Relaxed crystal structures

CsHgScSe3 (P21/m), relaxed in r2SCAN+rVV10:
{"group": "P2_1/m", "cell": {"a": 10.346, "b": 4.099, "c": 10.935, "beta": 129.65}, "sites": [["Cs", "2e", 0.4736, 0.75, 0.7346], ["Sc", "2e", 0.9596, 0.25, 0.8318], ["Hg", "2e", 0.0404, 0.25, 0.4221], ["Se", "2e", 0.1767, 0.25, 0.7428], ["Se", "2e", 0.2542, 0.25, 0.3743], ["Se", "2e", 0.1654, 0.75, 1.0221]]}

CsHgScS3 (P21/m), relaxed in r2SCAN+rVV10:
{"group": "P2_1/m", "cell": {"a": 8.698, "b": 3.915, "c": 10.794, "beta": 113.39}, "sites": [["Cs", "2e", 0.475, 0.75, 0.8253], ["Sc", "2e", 0.9767, 0.25, 0.8474], ["Hg", "2e", 0.1482, 0.25, 0.4714], ["S", "2e", 0.1361, 0.25, 0.686], ["S", "2e", 0.227, 0.25, 0.2878], ["S", "2e", 0.1666, 0.75, 0.9865]]}

RbLuHgSe3 (Cmcm), relaxed in r2SCAN+rVV10:
{"group": "Cmcm", "cell": {"a": 4.154, "b": 15.137, "c": 10.89}, "sites": [["Rb", "4c", 0, 0.2549, 0.25], ["Lu", "4a", 0, 0, 0], ["Hg", "4c", 0, 0.5511, 0.25], ["Se", "4c", 0, 0.9358, 0.25], ["Se", "8f", 0, 0.3738, 0.5375]]}
